Relaxed structures: Fm-3m Pt(100) on I41/amd YSi2(001)

10 cells of Pt(100) on 5 of YSi2(001), with [021] along [2-10]; the film is strained by +0.4% and +0.4% in the plane and −0.6% along its normal. The learned potential PET-MAD placed the film on the substrate, for up to three pairs of terminations. DFT then relaxed up to 6 Å on each side of the interface, with the rest of the substrate held and the rest of the film rigid, and the same atoms of each slab alone.

The interface (Pt60Si40Y20), relaxed in r2SCAN+rVV10:
120
Lattice="3.9527 7.9054 0 -7.9054 3.9527 0 0 0 38.4" pbc="T T F"
Si -5.926 3.947 7.083
Si -1.973 3.947 7.083
Si -5.926 7.899 7.083
Si -1.973 7.9 7.083
Si 1.979 7.9 7.083
Y -3.948 1.973 8.178
Y 0.004 1.974 8.178
Y -3.948 5.926 8.178
Y 0.004 5.926 8.178
Y -3.948 9.879 8.178
Si -5.926 3.949 9.37
Si -1.973 3.949 9.37
Si -5.926 7.902 9.37
Si -1.973 7.902 9.37
Si 1.98 7.902 9.37
Si -1.973 1.973 10.619
Si -5.926 5.926 10.619
Si -1.973 5.926 10.619
Si 1.98 5.926 10.619
Si -1.973 9.879 10.619
Y -3.953 3.951 11.811
Y 0 3.952 11.811
Y -3.953 7.904 11.811
Y 0 7.904 11.811
Y 3.953 7.904 11.811
Si -1.976 1.976 12.928
Si -5.929 5.929 12.928
Si -1.976 5.929 12.928
Si 1.976 5.929 12.928
Si -1.976 9.882 12.928
Si -3.953 1.976 14.18
Si 0 1.976 14.18
Si -3.953 5.929 14.18
Si 0 5.929 14.18
Si -3.953 9.882 14.18
Y 1.976 3.95 15.323
Y -5.925 3.957 15.344
Y -1.986 3.954 15.331
Y -1.975 7.911 15.332
Y 1.97 7.897 15.314
Si -0.019 1.928 16.528
Si -3.951 1.987 16.506
Si -0.005 5.846 16.503
Si -3.942 6.032 16.528
Si -3.959 9.903 16.549
Si -3.979 3.993 17.719
Si 0.015 7.874 17.681
Si -0.036 3.88 17.852
Si 3.945 7.888 17.89
Si -3.933 7.987 17.912
Y -1.947 5.916 18.746
Y -5.873 6.008 18.715
Y -2.078 1.973 18.788
Y 1.872 5.876 18.78
Y -1.867 9.83 18.798
Si -4.169 4.13 20.148
Si -3.845 11.783 20.287
Si 0.023 3.285 20.407
Si -3.921 8.41 20.448
Pt -1.61 7.777 20.991
Pt 0 5.64 21.065
Pt -2.059 4.003 21.184
Pt -3.675 6.165 21.206
Pt -4.004 2.144 21.375
Pt -6.066 4.911 21.503
Pt -5.913 7.718 21.536
Si 0.68 7.865 21.529
Pt -1.128 1.447 21.603
Pt 2.554 6.485 21.557
Pt -2.717 10.132 21.678
Pt -1.874 5.787 23.416
Pt 0.501 2.642 23.584
Pt -1.462 8.553 23.639
Pt -4.249 8.864 23.642
Pt -2.269 3.022 23.679
Pt -4.992 3.416 23.664
Pt 0.893 5.386 23.663
Pt -4.661 6.144 23.682
Pt 1.279 8.165 23.715
Pt -3.81 11.734 23.675
Pt -1.036 1.457 25.612
Pt -0.688 4.216 25.564
Pt -3.42 4.622 25.581
Pt -6.206 4.981 25.624
Pt 2.492 6.578 25.62
Pt -0.313 6.94 25.582
Pt -3.033 7.343 25.565
Pt -5.824 7.755 25.619
Pt 0.111 9.745 25.642
Pt -2.667 10.109 25.605
Pt 0.514 2.621 27.531
Pt -2.253 3.016 27.531
Pt -5.02 3.411 27.531
Pt 0.909 5.388 27.531
Pt -1.858 5.783 27.531
Pt -4.625 6.178 27.531
Pt 1.304 8.155 27.531
Pt -1.462 8.55 27.531
Pt -4.229 8.945 27.531
Pt -3.834 11.712 27.531
Pt -1.066 1.435 29.478
Pt -0.671 4.202 29.478
Pt -3.438 4.597 29.478
Pt -6.205 4.992 29.478
Pt 2.491 6.574 29.478
Pt -0.276 6.969 29.478
Pt -3.042 7.364 29.478
Pt -5.809 7.759 29.478
Pt 0.12 9.736 29.478
Pt -2.647 10.131 29.478
Pt 0.516 2.623 31.377
Pt -2.251 3.018 31.377
Pt -5.018 3.413 31.377
Pt 0.912 5.39 31.377
Pt -1.855 5.785 31.377
Pt -4.622 6.18 31.377
Pt 1.307 8.156 31.377
Pt -1.46 8.552 31.377
Pt -4.227 8.947 31.377
Pt -3.832 11.714 31.377

The strained slab of Fm-3m Pt(100) alone (Pt60), relaxed in r2SCAN+rVV10:
60
Lattice="3.9527 7.9054 0 -7.9054 3.9527 0 0 0 23.04" pbc="T T F"
Pt -1.063 1.425 6.736
Pt -0.667 4.192 6.736
Pt -3.435 4.587 6.736
Pt -6.201 4.983 6.736
Pt 2.495 6.564 6.736
Pt -0.272 6.959 6.736
Pt -3.039 7.354 6.736
Pt -5.806 7.749 6.736
Pt 0.123 9.725 6.736
Pt -2.644 10.121 6.736
Pt 0.517 2.61 8.636
Pt -2.249 3.005 8.635
Pt -5.016 3.4 8.635
Pt 0.913 5.377 8.635
Pt -1.854 5.772 8.635
Pt -4.621 6.167 8.635
Pt 1.308 8.144 8.635
Pt -1.459 8.539 8.635
Pt -4.226 8.934 8.635
Pt -3.83 11.701 8.635
Pt -1.065 1.423 10.564
Pt -0.67 4.19 10.564
Pt -3.436 4.585 10.564
Pt -6.203 4.981 10.565
Pt 2.493 6.562 10.564
Pt -0.274 6.957 10.564
Pt -3.041 7.352 10.564
Pt -5.808 7.747 10.564
Pt 0.121 9.724 10.564
Pt -2.646 10.119 10.564
Pt 0.516 2.608 12.491
Pt -2.251 3.003 12.491
Pt -5.018 3.399 12.491
Pt 0.911 5.375 12.491
Pt -1.856 5.77 12.491
Pt -4.623 6.166 12.491
Pt 1.306 8.142 12.491
Pt -1.461 8.537 12.491
Pt -4.228 8.933 12.491
Pt -3.832 11.7 12.491
Pt -1.064 1.422 14.438
Pt -0.669 4.189 14.438
Pt -3.436 4.585 14.438
Pt -6.203 4.98 14.438
Pt 2.493 6.561 14.438
Pt -0.274 6.956 14.438
Pt -3.041 7.351 14.438
Pt -5.808 7.747 14.438
Pt 0.122 9.723 14.438
Pt -2.645 10.118 14.438
Pt 0.518 2.61 16.337
Pt -2.249 3.005 16.337
Pt -5.016 3.4 16.337
Pt 0.913 5.377 16.337
Pt -1.854 5.772 16.337
Pt -4.62 6.167 16.337
Pt 1.309 8.144 16.337
Pt -1.458 8.539 16.337
Pt -4.225 8.934 16.337
Pt -3.83 11.701 16.337
